Relaxed structures: amorphous SiO2/HfO2 with an oxide layer of 75% Ga and 25% Sr

Each slab has the added oxide between SiO2 below and HfO2 above. Learned potentials melted, quenched and relaxed it. DFT then relaxed only its middle, for up to 12 steps.

A slab (Ga6Hf24O107Si24Sr2), relaxed in r2SCAN:
163
Lattice="10.5 0 0 0 10.5 0 0 0 28" pbc="T T F"
O 4.816 9.271 5.303
O 5.303 1.534 5.429
O 2.946 6.941 5.526
O 7.318 10.379 5.514
O 1.127 8.597 5.617
O 5.71 4.229 5.73
Si 5.718 0.02 5.876
O 1.994 0.681 5.946
O 5.503 6.865 6.011
Si 4.252 7.87 6.018
O 0.053 6.23 6.093
O 7.854 5.862 6.229
Si 1.434 7.113 6.212
O 9.991 10.393 6.22
Si 5.011 2.874 6.311
O 3.381 3.003 6.277
O 0.699 2.908 6.386
Si 1.025 9.971 6.445
Si 8.499 0.38 6.526
O 8.59 2.023 6.503
Si 6.28 5.552 6.517
Si 2.096 2.129 6.702
Si 9.253 5.872 7.061
Si 9.8 2.844 7.233
O 5.594 0.103 7.5
O 3.852 8.416 7.485
O 9.397 4.352 7.599
O 1.685 7.072 7.831
O 5.571 2.79 7.855
O 1.512 9.627 7.975
O 8.112 10.235 7.969
O 6.005 5.307 8.118
O 2.183 1.842 8.307
O 9.069 6.907 8.324
Si 2.499 8.381 8.367
O 10.091 1.973 8.57
Si 6.66 10.375 8.681
Si 5.738 3.947 8.994
O 6.494 8.781 9.051
Si 0.978 1.779 9.449
O 4.429 4.355 9.85
Si 9.308 7.221 9.882
O 2.721 8.315 9.944
O 6.28 0.712 10.026
O 6.972 3.652 10.004
O 9.944 8.681 10.213
O 0.656 0.472 10.402
O 5.393 6.872 10.41
Si 6.536 7.973 10.428
O 1.373 2.918 10.539
O 10.251 6.05 10.497
O 7.9 7.134 10.657
O 8.519 0.358 10.872
Si 4.683 5.539 10.95
Si 9.946 10.084 11.025
Si 6.987 0.163 11.436
O 3.262 6.107 11.381
Si 2.793 7.689 11.444
Si 6.792 3.616 11.62
O 6.433 9.129 11.559
O 5.666 4.771 12.028
Si 0.381 6.113 11.975
O 6.118 2.227 12.105
Si 1.626 3.229 12.117
O 1.314 7.436 12.103
O 8.222 3.872 12.381
O 1.248 4.798 12.364
O 3.619 8.678 12.373
O 3.07 2.812 12.692
O 9.967 9.916 12.675
O 7.31 0.223 13.117
O 0.567 2.436 13.069
O 9.861 6.284 13.205
Ga 4.783 2.597 13.409
Ga 9.377 2.841 13.616
Ga 8.322 5.466 13.69
O 6.884 6.435 13.804
Si 8.854 10.361 13.804
O 4.731 0.952 14.156
Ga 3.735 8.266 14.164
O 3.854 6.438 14.256
O 9.123 1.287 14.476
Sr 2.292 0.812 14.607
Ga 6.17 10.405 14.629
O 5.168 3.836 14.708
Ga 5.471 5.732 14.675
Sr 1.449 6.321 14.849
O 8.906 4.119 14.85
O 2.091 8.812 14.874
O 8.395 9.294 14.887
O 5.269 8.859 14.95
O 6.553 0.134 16.457
O 6.186 5.485 16.451
O 0.133 2.426 16.636
O 3.295 2.424 16.564
O 0.029 7.633 16.551
O 0.205 4.96 16.681
O 3.262 4.959 16.717
O 0.102 10.18 16.664
O 3.406 10.248 16.733
O 7.008 2.849 16.779
O 3.521 7.698 16.777
Hf 8.916 3.576 16.907
Hf 5.09 3.691 16.868
O 6.999 8.012 16.901
Hf 8.877 8.838 16.928
Hf 1.771 8.876 16.988
Hf 5.173 8.909 17.082
Hf 1.736 3.606 17.242
Hf 0.001 0.983 18.199
Hf 3.463 1.053 18.24
Hf 6.925 1.204 18.159
Hf 10.487 6.299 18.215
Hf 6.893 6.394 18.183
O 5.149 2.219 18.346
Hf 3.493 6.291 18.257
O 8.793 2.134 18.368
O 8.634 4.881 18.439
O 1.699 7.397 18.446
O 8.79 7.385 18.422
O 8.658 10.146 18.505
O 1.719 2.155 18.622
O 5.206 7.449 18.587
O 5.163 4.868 18.653
O 1.711 10.126 18.683
O 5.224 10.206 18.681
O 1.7 4.892 18.773
O 3.446 0.784 20.327
O 6.942 0.781 20.328
O 10.447 0.78 20.333
O 3.449 6.034 20.335
O 6.944 6.03 20.337
O 10.444 6.03 20.337
O 3.441 3.507 20.529
O 6.943 3.506 20.529
O 10.447 3.503 20.528
O 3.442 8.758 20.532
O 6.945 8.753 20.527
O 10.444 8.754 20.524
Hf 1.694 4.619 20.822
Hf 5.193 4.62 20.822
Hf 8.696 4.62 20.82
Hf 1.693 9.87 20.814
Hf 5.195 9.868 20.815
Hf 8.693 9.869 20.814
Hf 3.443 2.031 21.914
Hf 6.942 2.033 21.912
Hf 10.444 2.034 21.915
Hf 3.443 7.284 21.919
Hf 6.945 7.282 21.919
Hf 10.444 7.286 21.916
O 1.702 0.738 22.287
O 5.196 0.738 22.286
O 8.687 0.741 22.284
O 1.692 3.178 22.347
O 5.19 3.178 22.343
O 8.695 3.18 22.34
O 1.7 5.991 22.291
O 5.194 5.987 22.297
O 8.696 5.99 22.293
O 1.69 8.431 22.341
O 5.195 8.428 22.34
O 8.695 8.431 22.34

A slab (Ga6Hf24O107Si24Sr2), relaxed in r2SCAN:
163
Lattice="10.5 0 0 0 10.5 0 0 0 28" pbc="T T F"
O 3.835 1.949 5.092
O 5.42 7.312 5.091
O 4.566 9.791 5.174
O 4.214 4.76 5.339
O 7.179 9.641 5.252
O 2.009 0.063 5.526
O 2.869 7.014 5.63
O 0.617 8.298 5.582
O 9.753 10.49 5.584
Si 3.579 0.453 5.735
O 0.619 5.64 5.718
Si 5.799 8.831 5.657
Si 4.319 6.324 5.834
O 7.817 1.751 5.941
Si 3.627 3.347 5.938
Si 8.202 0.136 6.064
O 2.006 3.444 6.116
Si 0.658 9.84 6.08
O 9.778 3.491 6.226
Si 1.352 7.005 6.178
Si 0.667 4.243 6.548
Si 8.435 2.931 6.926
O 5.976 8.555 7.25
O 3.978 0.544 7.313
O 4.425 3.103 7.334
O 7.401 4.099 7.449
O 4.625 6.351 7.437
O 0.725 9.852 7.689
O 8.092 10.269 7.659
O 1.272 7.04 7.812
O 0.771 4.534 8.147
Si 4.677 1.736 8.172
O 8.822 2.155 8.293
Si 5.634 7.336 8.263
O 6.238 1.427 8.496
Si 7.788 0.97 8.707
O 6.863 6.361 8.713
Si 6.744 4.731 8.855
Si 1.294 5.87 8.908
Si 1.196 10.087 9.241
O 5.175 4.478 9.365
O 2.844 5.895 9.37
O 1.504 1.175 9.526
O 4.892 7.95 9.542
O 4.072 1.593 9.628
O 2.552 9.278 9.651
O 2.631 3.553 10.023
O 7.536 4.087 10.123
Si 3.733 4.739 10.055
O 8.093 0.48 10.198
O 0.34 6.106 10.195
O 10.444 9.695 10.208
Si 2.665 1.97 10.314
Si 3.89 8.814 10.488
Si 9.348 10.494 11.122
O 4.743 9.96 11.19
O 10.125 1.35 11.617
O 5.962 2.402 11.563
Si 6.998 3.584 11.595
O 3.917 5.159 11.617
O 0.348 3.902 11.688
Si 0.31 5.531 11.701
O 3.366 7.813 11.662
O 2.967 1.695 11.878
Ga 4.801 1.046 12.021
Si 10.002 2.711 12.414
O 8.438 3.233 12.439
Si 3.222 6.407 12.402
O 8.758 9.699 12.365
O 6.619 4.879 12.527
O 1.606 6.092 12.524
O 9.565 6.041 12.598
Ga 8.186 5.106 13.357
O 4.858 1.068 13.854
O 0.058 2.566 13.918
O 3.799 6.404 13.891
Sr 2.97 2.857 14.041
Ga 8.88 9.863 14.172
O 0.256 9.773 14.315
Sr 0.22 7.009 14.739
Ga 5.927 0.061 14.899
O 7.75 0.663 14.901
O 8.748 4.805 15.03
Ga 4.204 7.745 15.018
O 5.665 8.75 15.037
O 8.561 8.285 15.055
O 2.456 8.672 15.239
O 2.198 0.958 15.32
Ga 10.332 3.674 15.348
O 1.371 4.734 15.256
Si 1.475 10.024 15.294
O 9.196 2.998 16.716
O 3.717 3.132 16.732
O 3.9 6.857 16.685
O 5.99 0.36 16.754
O 6.621 3.196 16.932
O 6.637 6.454 16.864
O 9.203 6.505 16.89
Hf 7.952 8.119 16.946
O 0.974 9.859 16.89
Hf 7.772 1.367 17.097
O 1.221 3.041 17.05
Hf 2.412 4.828 17.125
Hf 7.891 4.828 17.142
O 1.352 6.675 17.087
O 8.686 10.057 17.135
Hf 2.626 1.466 17.341
O 3.533 10.126 17.26
Hf 2.588 8.345 17.488
Hf 5.209 3.206 18.394
Hf 5.263 6.644 18.39
Hf 10.385 3.013 18.549
O 4.055 4.958 18.451
Hf 10.424 6.557 18.527
Hf 10.209 10.044 18.527
Hf 5.161 10.188 18.492
O 6.536 8.48 18.623
O 9.232 1.379 18.686
O 9.272 4.752 18.658
O 9.254 8.232 18.67
O 4.076 1.537 18.764
O 1.291 1.277 18.912
O 6.612 1.359 18.917
O 1.337 4.822 18.894
O 6.586 4.89 18.906
O 4.046 8.264 18.855
O 1.249 8.392 19.002
O 0.185 3.107 20.595
O 5.431 3.123 20.594
O 0.189 6.61 20.596
O 5.434 6.613 20.594
O 0.182 10.116 20.589
O 5.432 10.111 20.587
O 2.709 3.117 20.793
O 7.959 3.117 20.788
O 2.712 6.614 20.79
O 7.964 6.611 20.783
O 2.709 10.116 20.782
O 7.956 10.112 20.793
Hf 1.594 1.365 21.076
Hf 6.846 1.365 21.075
Hf 1.596 4.865 21.081
Hf 6.843 4.865 21.078
Hf 1.596 8.366 21.073
Hf 6.845 8.36 21.075
Hf 4.18 3.116 22.179
Hf 9.43 3.112 22.177
Hf 4.181 6.615 22.179
Hf 9.429 6.611 22.176
Hf 4.18 10.114 22.17
Hf 9.432 10.112 22.174
O 0.223 1.36 22.549
O 5.472 1.367 22.542
O 0.224 8.367 22.543
O 5.474 8.365 22.546
O 3.033 1.363 22.601
O 8.283 1.366 22.602
O 0.223 4.861 22.551
O 3.032 4.868 22.61
O 5.474 4.868 22.553
O 8.282 4.865 22.605
O 3.033 8.369 22.6
O 8.283 8.358 22.602

A slab (Ga6Hf24O107Si24Sr2), relaxed in r2SCAN:
163
Lattice="10.5 0 0 0 10.5 0 0 0 29" pbc="T T F"
O 3.696 0.195 5.382
O 1.957 2.213 5.419
O 0.95 10.071 5.468
O 6.264 9.827 5.582
Si 2.177 0.62 5.842
O 6.562 4.452 5.85
O 9.173 5.46 5.845
O 7.103 7.134 5.755
O 8.821 9.131 5.765
O 1.336 4.87 5.936
O 0.394 7.495 6.096
Si 5.102 0.3 6.238
O 3.919 3.954 6.194
Si 7.304 8.705 6.21
Si 2.313 3.588 6.286
Si 7.601 5.665 6.292
Si 10.387 9.056 6.253
O 5.554 1.892 6.358
Si 0.138 5.901 6.446
Si 5.445 3.518 6.652
O 2.238 0.575 7.45
O 4.855 10.169 7.722
O 2.057 3.175 7.833
O 6.982 8.707 7.823
O 10.259 9.547 7.795
O 7.612 5.646 7.914
O 0.058 5.784 8.061
O 5.776 3.847 8.242
Si 1.889 1.726 8.518
O 4.657 7.613 8.627
Si 5.565 8.991 8.588
O 0.335 1.472 8.914
Si 6.919 4.729 9.046
O 1.989 7.275 9.04
Si 10.296 10.442 9.124
Si 0.957 6.046 9.429
O 2.92 1.575 9.717
O 8.841 0.103 9.83
O 7.921 3.682 9.767
Si 3.417 7.567 9.761
O 5.874 9.623 10.037
O 1.85 4.831 10.078
O 6.239 5.646 10.153
O 0.743 9.701 10.253
O 10.45 6.491 10.643
O 3.489 8.986 10.638
O 3.54 6.463 10.916
Si 4.803 9.79 11.248
Si 3.043 1.647 11.315
Si 8.551 0.293 11.424
Si 8.104 3.443 11.358
Si 2.894 4.855 11.421
O 4.442 0.837 11.611
O 8.115 1.864 11.685
Si 5.885 5.285 11.694
O 8.219 7.117 11.721
O 2.605 3.121 11.795
O 9.413 4.377 11.776
O 4.492 4.518 11.834
Si 0.859 10.105 11.817
Si 9.464 6.096 11.865
O 7.681 9.578 11.976
O 1.931 0.762 12.071
O 6.947 4.167 12.216
O 9.945 0.246 12.266
Si 6.984 8.105 12.444
O 5.955 6.7 12.463
O 5.41 8.97 12.511
O 2.156 5.382 12.781
O 1.23 8.933 12.895
O 9.913 6.16 13.448
Sr 3.66 7.142 13.357
Sr 0.768 3.713 13.492
O 7.483 8.048 14.049
Si 1.113 9.241 14.523
Ga 9.167 7.358 14.596
O 1.049 0.318 14.851
O 5.842 5.702 14.939
O 4.08 0.523 15.079
O 2.449 8.52 15.14
O 10.325 8.561 15.157
Ga 6.597 7.26 15.523
Ga 3.557 1.977 15.935
Ga 3.816 9.492 15.907
Ga 0.29 1.437 16.021
O 9.209 2.29 16.1
O 1.828 2.659 16.061
O 5.181 8.261 16.101
O 5.045 3.034 16.233
Ga 5.941 4.647 16.341
O 8.324 7.076 16.263
O 7.025 3.837 17.694
O 6.17 6.152 17.653
O 3.383 9.233 17.751
O 0.323 1.226 17.882
O 3.567 1.399 17.861
O 0.073 9.112 17.909
O 0.015 3.778 18.02
O 0.118 6.595 17.987
O 3.386 6.693 18.023
O 6.959 1.307 18.085
Hf 8.733 2.62 18.054
O 3.514 3.88 18.105
Hf 8.941 7.938 18.107
O 7.038 8.781 18.079
Hf 5.131 7.905 18.212
Hf 5.295 2.629 18.346
Hf 1.778 2.812 18.336
Hf 1.722 7.901 18.357
Hf 6.948 5.292 19.425
Hf 0.034 0.015 19.485
Hf 3.483 0.081 19.471
Hf 10.428 5.222 19.464
Hf 3.504 5.311 19.513
Hf 7.033 10.374 19.476
O 8.636 4.152 19.585
O 5.164 9.412 19.626
O 5.345 4.116 19.747
O 8.63 6.691 19.729
O 8.829 9.395 19.675
O 8.903 1.431 19.809
O 1.722 4.231 19.802
O 1.804 9.39 19.757
O 1.817 1.473 19.928
O 5.257 6.702 19.947
O 5.15 1.403 19.963
O 1.744 6.717 19.98
O 3.493 0.298 21.592
O 6.998 0.298 21.592
O 10.496 0.298 21.593
O 3.501 5.549 21.592
O 7.002 5.548 21.588
O 10.498 5.547 21.591
O 0.001 2.826 21.79
O 3.502 2.825 21.792
O 7.003 2.827 21.789
O 0.001 8.076 21.786
O 3.501 8.077 21.786
O 6.999 8.076 21.783
Hf 1.75 1.714 22.078
Hf 5.253 1.716 22.076
Hf 8.751 1.713 22.078
Hf 1.751 6.965 22.073
Hf 5.25 6.964 22.072
Hf 8.75 6.964 22.071
Hf 0.001 4.3 23.178
Hf 3.502 4.3 23.178
Hf 7.003 4.303 23.176
Hf 6.999 9.549 23.175
Hf 3.499 9.551 23.176
Hf 10.498 9.55 23.176
O 5.247 0.347 23.548
O 1.751 5.595 23.547
O 5.253 5.596 23.545
O 8.75 5.599 23.549
O 1.748 0.345 23.55
O 8.748 0.347 23.553
O 1.75 3.154 23.606
O 5.254 3.156 23.603
O 8.751 3.157 23.603
O 1.749 8.405 23.598
O 5.25 8.404 23.599
O 8.748 8.405 23.595

A slab (Ga6Hf24O107Si24Sr2), relaxed in r2SCAN:
163
Lattice="10.5 0 0 0 10.5 0 0 0 29" pbc="T T F"
O 8.274 3.358 5.371
O 6.327 1.685 5.452
O 5.627 4.313 5.686
O 10.084 5.055 5.78
O 4.597 10.316 5.812
O 1.891 0.118 5.911
Si 6.782 3.162 5.943
O 0.167 2.249 6.085
Si 9.652 3.538 6.227
O 1.067 7.062 6.233
O 9.786 10.264 6.212
O 9.02 7.674 6.252
O 7.184 9.766 6.314
Si 5.993 0.391 6.38
O 3.303 5.57 6.527
O 3.271 8.268 6.452
Si 3.222 9.884 6.532
Si 0.534 0.724 6.615
Si 10.114 6.482 6.59
Si 8.67 9.215 6.743
Si 2.508 6.942 6.944
Si 4.653 4.762 6.952
O 6.888 3.154 7.571
O 4.352 3.371 7.788
O 9.363 3.619 7.81
O 5.704 0.952 7.904
O 5.41 5.811 7.918
O 3.261 10.345 8.085
O 0.81 0.624 8.244
O 9.987 6.098 8.182
Si 5.638 2.513 8.377
O 8.748 9.251 8.364
O 2.224 7.022 8.537
Si 9.175 4.836 8.849
O 6.569 7.898 8.862
Si 2.168 0.381 9.134
O 7.698 5.417 9.113
Si 6.348 6.304 9.118
Si 7.811 8.672 9.598
O 2.922 1.6 9.92
O 5.756 2.982 9.868
Si 1.911 6.88 10.096
O 9.531 4.281 10.34
O 1.752 9.876 10.289
O 1.688 5.292 10.37
O 5.622 5.975 10.514
O 0.567 7.715 10.509
O 7.227 9.823 10.573
O 8.48 7.62 10.711
O 9.698 10.251 10.937
O 7.639 1.774 11.102
O 3.173 7.295 11.061
Si 0.513 9.249 11.102
Si 6.203 2.496 11.321
Si 8.209 0.27 11.472
Si 3.397 1.925 11.461
O 3.328 3.563 11.588
Si 2.055 4.52 11.75
O 4.971 1.555 11.793
Si 9.782 4.201 11.936
Si 5.966 5.471 11.988
O 0.778 3.647 12.184
O 6.214 3.882 12.199
Si 8.627 7.008 12.213
O 2.459 1.246 12.517
O 9.767 5.79 12.472
O 7.253 6.236 12.574
Si 3.378 6.873 12.627
O 0.844 9.142 12.657
O 8.835 3.401 12.931
O 2.265 5.685 12.886
O 4.761 5.989 12.944
O 8.135 0.31 13.076
Ga 1.381 0.172 13.429
O 9.084 7.909 13.449
O 3.293 8.118 13.573
Ga 8.93 1.883 13.91
O 10.479 0.983 14.232
Hf 10.238 6.554 14.695
O 2.469 10.253 14.913
O 3.508 2.95 14.968
Sr 9.062 9.76 15.202
O 0.905 5.129 15.312
Ga 2.841 8.415 15.319
Sr 5.274 4.926 15.401
O 7.997 1.901 15.479
Ga 2.726 1.389 15.633
O 0.943 7.911 15.579
Ga 2.143 3.955 15.803
O 8.763 6.772 15.926
O 3.985 7.055 15.968
O 1.265 2.398 16.253
O 3.353 3.977 17.329
O 6.167 0.913 17.449
O 9.648 0.859 17.374
O 3.22 1.003 17.364
Hf 7.938 2.075 17.442
O 6.25 3.496 17.407
O 6.241 6.155 17.383
O 2.785 8.892 17.4
O 9.596 8.798 17.506
O 9.555 3.443 17.564
O 6.326 8.636 17.6
Hf 0.956 7.744 17.709
Hf 8.028 7.341 17.801
Ga 0.48 2.17 17.862
Hf 4.562 7.43 17.853
Hf 4.68 2.181 17.956
O 10.144 6.341 18.221
O 2.375 6.451 18.232
Hf 6.284 4.815 19.019
Hf 9.677 10.142 19.041
Hf 2.809 10.211 19.008
O 1.038 0.844 19.083
Hf 9.592 4.671 19.113
Hf 2.889 4.801 19.098
Hf 6.284 10.078 19.057
O 7.963 0.75 19.195
O 4.6 5.977 19.3
O 7.936 5.958 19.259
O 4.554 0.796 19.447
O 1.034 3.714 19.366
O 7.904 3.451 19.53
O 8.03 8.706 19.531
O 1.011 8.804 19.458
O 4.444 8.768 19.477
O 4.551 3.458 19.552
O 2.754 4.645 21.188
O 6.255 4.649 21.19
O 9.746 4.649 21.19
O 2.754 9.894 21.183
O 6.255 9.897 21.185
O 9.745 9.898 21.185
O 2.757 2.118 21.379
O 6.259 2.121 21.385
O 9.757 2.122 21.383
O 2.756 7.368 21.381
O 6.256 7.37 21.385
O 9.755 7.371 21.383
Hf 1.007 3.234 21.671
Hf 4.507 3.234 21.67
Hf 8.006 3.239 21.674
Hf 1.007 8.482 21.667
Hf 4.508 8.483 21.668
Hf 8.006 8.488 21.671
Hf 2.757 0.646 22.766
Hf 6.257 0.648 22.77
Hf 9.755 0.649 22.769
Hf 2.757 5.897 22.771
Hf 6.257 5.898 22.775
Hf 9.755 5.899 22.774
O 1.005 4.603 23.142
O 4.506 4.603 23.144
O 1.004 9.853 23.136
O 4.506 9.852 23.139
O 8.005 9.854 23.146
O 1.008 1.794 23.196
O 4.506 1.793 23.197
O 8.008 1.795 23.197
O 8.004 4.605 23.152
O 1.007 7.045 23.197
O 4.506 7.045 23.198
O 8.008 7.047 23.199

A slab (Ga6Hf24O107Si24Sr2), relaxed in r2SCAN:
163
Lattice="10.5 0 0 0 10.5 0 0 0 29" pbc="T T F"
O 10.432 10.447 5.144
O 2.629 0.649 5.245
O 0.204 5.222 5.242
O 7.85 9.579 5.267
O 0.784 2.546 5.422
O 2.8 4.302 5.362
O 8.093 5.905 5.433
O 5.471 4.987 5.474
O 6.049 7.687 5.626
O 9.876 7.841 5.596
O 5.212 10.276 5.641
Si 1.084 0.961 5.726
Si 1.238 4.073 5.823
Si 9.383 9.387 5.837
Si 6.55 6.152 5.94
Si 9.622 6.257 5.942
O 4.524 2.376 5.957
Si 6.425 9.243 6.025
Si 4.026 0.804 6.113
Si 4.257 4.004 6.057
O 1.032 0.646 7.313
O 1.184 4.244 7.435
O 9.28 9.691 7.442
O 6.723 6.075 7.534
O 3.598 0.367 7.647
O 4.113 4.438 7.614
O 9.85 6.064 7.561
O 6.734 9.429 7.627
Si 2.177 0.593 8.435
Si 8.024 10.09 8.391
O 7.815 1.216 8.481
Si 0.467 5.274 8.455
O 5.628 2.714 8.761
Si 4.819 4.068 9.021
Si 6.42 6.385 9.1
O 1.264 6.46 9.209
O 2.112 2.012 9.255
Si 6.678 1.756 9.53
O 10.325 4.325 9.601
O 5.126 7.251 9.56
O 2.115 9.974 9.595
O 5.98 4.948 9.688
O 7.682 7.028 9.819
O 8.411 9.5 9.824
O 3.562 4.037 10.041
O 5.909 0.484 10.2
Si 2.667 2.812 10.527
O 7.408 2.63 10.666
Si 1.502 6.851 10.762
Si 8.065 8.261 10.842
O 3.039 6.606 11.027
Si 4.471 7.35 11.065
O 4.308 8.981 11.118
Si 1.644 9.862 11.147
Si 0.1 4.337 11.171
O 0.388 0.382 11.278
O 1.192 8.323 11.317
Si 5.596 9.931 11.402
O 3.599 1.939 11.476
O 1.456 3.408 11.517
O 0.612 5.8 11.676
O 6.802 8.922 11.667
O 9.114 7.722 11.842
O 9.37 3.746 11.976
Si 8.156 2.653 12.073
O 8.734 1.174 12.449
O 5.102 6.714 12.399
O 2.552 10.324 12.44
O 5.168 0.295 12.737
Si 10.226 0.586 12.744
Si 3.68 0.953 12.762
O 7.214 2.974 13.32
O 0.474 1.785 13.627
O 10.204 9.787 13.658
Sr 10.077 7.305 13.819
Hf 1.584 3.472 13.927
Ga 4.274 6.348 14.001
O 3.426 1.863 14.067
O 3.449 4.585 14.188
O 0.182 4.715 14.385
Ga 7.439 1.868 14.731
O 2.95 7.469 14.671
O 5.544 6.6 15.282
O 8.372 5.961 15.492
O 7.717 0.225 15.553
O 5.922 2.402 15.61
Hf 4.125 3.179 15.581
Sr 10.403 0.397 15.67
O 1.896 3.118 15.817
Ga 9.447 4.51 15.759
O 8.559 2.848 15.959
Ga 3.333 8.547 16.029
O 2.082 9.864 16.286
Hf 6.809 6.317 16.675
O 5.018 9.011 16.902
O 5.278 4.442 16.971
O 0.013 7.641 17.247
Hf 6.906 9.94 17.177
O 3.617 2.212 17.304
Hf 6.864 3.036 17.449
O 0.004 4.553 17.369
O 7.641 8.028 17.454
O 0.824 1.249 17.767
O 7.732 4.829 17.79
Ga 1.409 6.536 17.834
O 6.124 1.154 17.864
Hf 1.741 3.161 17.871
O 2.612 5.087 17.896
O 2.75 7.875 17.9
Ga 1.824 9.976 18.08
O 8.683 10.183 18.304
O 5.334 6.539 18.744
O 8.456 2.664 18.837
Hf 9.368 8.079 18.794
Hf 4.394 4.712 18.9
Hf 4.517 8.397 18.855
O 3.371 10.249 19.039
Hf 9.778 1.209 19.054
Hf 4.465 1.498 19.053
Hf 9.329 4.721 19.079
O 5.691 3.21 19.217
O 0.469 6.346 19.42
O 0.5 9.746 19.398
O 5.973 9.742 19.431
O 0.407 3.039 19.494
O 3.08 3.008 19.515
O 8.434 6.501 19.584
O 4.604 8.142 20.916
O 4.573 5.082 20.969
O 9.879 1.059 21.086
O 9.912 4.663 21.108
O 9.868 8.219 21.105
O 4.726 1.235 21.214
O 1.992 4.739 21.216
O 1.915 8.201 21.157
O 1.932 1.083 21.302
Hf 1.092 2.946 21.444
Hf 5.918 9.896 21.45
O 7.187 4.439 21.506
Hf 0.885 6.401 21.462
Hf 0.803 9.897 21.526
Hf 6.128 6.266 21.633
O 7.163 8.291 21.677
O 7.237 0.807 22.102
Hf 6.039 2.744 22.592
Hf 3.402 8.174 22.571
Hf 8.766 4.625 22.69
Hf 3.521 4.875 22.725
Hf 8.824 7.966 22.728
Hf 3.454 0.988 22.823
Hf 8.999 1.288 22.823
O 2.678 2.951 22.894
O 10.262 2.95 22.969
O 10.072 6.377 23.032
O 4.75 6.703 23.007
O 4.697 9.71 23.019
O 2.258 6.492 23.06
O 2.147 9.834 23.133
O 7.632 6.317 23.151
O 9.67 9.862 23.176
O 7.849 2.897 23.532
O 5.21 4.23 23.511
O 4.979 1.678 23.831

A slab (Ga6Hf24O107Si24Sr2), relaxed in r2SCAN:
163
Lattice="10.5 0 0 0 10.5 0 0 0 29" pbc="T T F"
O 8.019 7.15 5.319
O 6.321 9.27 5.424
O 5.318 6.712 5.571
O 4.869 4.063 5.712
O 8.17 0.663 5.774
O 5.598 1.404 5.946
Si 6.573 7.713 5.897
O 0.346 6.641 5.966
O 3.066 2.214 6.124
Si 6.651 0.181 6.211
O 2.818 5.676 6.218
Si 4.449 5.534 6.311
O 0.367 1.914 6.362
Si 4.62 2.615 6.444
Si 9.285 6.987 6.357
O 8.524 3.012 6.543
Si 9.27 1.555 6.639
O 1.88 10.378 6.689
Si 1.857 1.486 6.921
Si 1.638 6.504 6.968
O 9.398 8.479 7.01
O 8.886 5.684 7.24
O 2.342 7.92 7.288
O 6.735 7.722 7.517
Si 8.494 4.187 7.656
O 6.513 10.289 7.809
O 4.791 5.529 7.907
Si 1.972 9.331 7.923
O 9.37 0.597 7.963
O 4.869 2.918 8.046
Si 9.541 9.507 8.266
O 7.057 4.287 8.356
O 1.124 5.967 8.434
O 2.27 1.735 8.509
Si 6.81 8.898 8.627
O 9.59 3.572 8.684
Si 5.484 4.293 8.701
O 0.569 9.319 8.759
O 3.149 9.835 8.915
Si 0.188 4.881 9.329
O 8.332 9.091 9.306
Si 2.847 0.798 9.699
O 5.837 8.434 9.857
O 9.483 5.738 10.036
O 5.098 3.995 10.253
O 1.516 4.587 10.278
O 4.101 1.52 10.411
O 6.818 6.128 10.407
O 4.03 6.4 10.587
O 1.655 0.685 10.773
Si 5.526 7.091 10.822
Si 8.166 5.374 10.934
Si 2.451 5.86 10.941
O 1.558 7.198 10.912
O 7.984 3.779 11.017
Si 4.78 2.729 11.255
O 6.133 2.167 11.894
Sr 8.732 9.728 11.989
O 8.573 1.427 12.234
Si 7.641 2.675 12.197
Si 1.596 0.428 12.381
O 8.559 5.866 12.449
O 5.813 7.46 12.364
O 3.951 3.271 12.542
O 2.442 5.312 12.463
Ga 1.49 7.993 12.518
O 0.624 9.588 12.524
O 3.098 0.223 12.875
O 0.747 1.575 13.103
O 10.292 4.005 13.348
O 3.097 8.052 13.441
Si 3.092 4.245 13.503
O 7.694 3.646 13.569
Si 8.896 4.744 13.601
O 0.742 6.962 13.914
O 8.299 8.343 14.009
Si 0.535 2.776 14.147
Hf 6.393 7.805 14.251
Ga 3.598 9.685 14.301
O 2.062 3.346 14.399
O 3.714 5.273 14.592
Ga 2.579 6.722 14.651
O 5.351 9.325 14.671
Ga 9.709 7.458 14.805
O 8.923 5.637 14.986
O 10.242 2.408 15.478
O 2.537 10.415 15.595
O 6.511 6.673 15.892
O 2.601 7.698 16.134
Ga 7.626 5.255 16.346
O 10.329 8.294 16.296
Ga 1.386 9.373 16.506
Sr 3.021 2.08 17.064
O 7.831 3.597 17.064
O 0.656 0.535 17.489
Hf 9.938 2.247 17.496
O 5.101 0.818 17.683
O 1.092 3.321 17.695
O 4.921 3.473 17.659
O 8.192 1.075 17.837
O 8.313 6.125 17.834
O 1.087 6.128 17.922
O 4.703 6.118 17.879
O 8.096 8.594 17.917
Hf 6.459 2.278 18.096
Hf 2.971 7.16 18.066
Hf 9.934 7.515 18.279
Hf 6.304 7.563 18.286
O 4.422 8.601 18.292
O 1.566 8.716 18.316
O 9.698 3.62 19.191
Hf 1.14 4.612 19.274
Hf 4.64 4.664 19.316
Hf 8.177 10.152 19.322
Hf 4.793 10.293 19.337
Hf 1 10.353 19.425
O 2.924 3.711 19.487
Hf 8.19 4.841 19.468
O 6.531 3.681 19.606
O 9.91 8.993 19.615
O 2.904 0.603 19.698
O 6.434 9.04 19.66
O 6.457 1.044 19.843
O 9.919 1.032 19.827
O 6.486 6.282 19.809
O 9.861 6.192 19.877
O 2.92 6.252 19.864
O 1.172 5.054 21.503
O 4.668 5.056 21.506
O 8.177 5.058 21.506
O 1.168 10.305 21.498
O 4.678 10.306 21.499
O 8.172 10.307 21.498
O 1.176 2.333 21.686
O 4.671 2.334 21.692
O 8.174 2.333 21.692
O 1.173 7.58 21.696
O 4.673 7.582 21.694
O 8.171 7.582 21.694
Hf 2.922 1.216 21.977
Hf 6.422 1.216 21.98
Hf 9.924 1.214 21.979
Hf 2.922 6.463 21.989
Hf 6.421 6.466 21.986
Hf 9.922 6.463 21.988
Hf 1.175 3.798 23.084
Hf 4.672 3.799 23.087
Hf 8.175 3.799 23.085
Hf 1.172 9.049 23.083
Hf 4.673 9.05 23.083
Hf 8.172 9.053 23.083
O 2.92 10.34 23.445
O 2.922 2.646 23.512
O 9.926 2.649 23.505
O 6.422 2.652 23.508
O 2.918 5.089 23.462
O 6.423 5.092 23.457
O 9.927 5.091 23.463
O 2.925 7.899 23.515
O 6.421 7.902 23.512
O 9.921 7.902 23.511
O 6.425 10.345 23.455
O 9.922 10.343 23.454
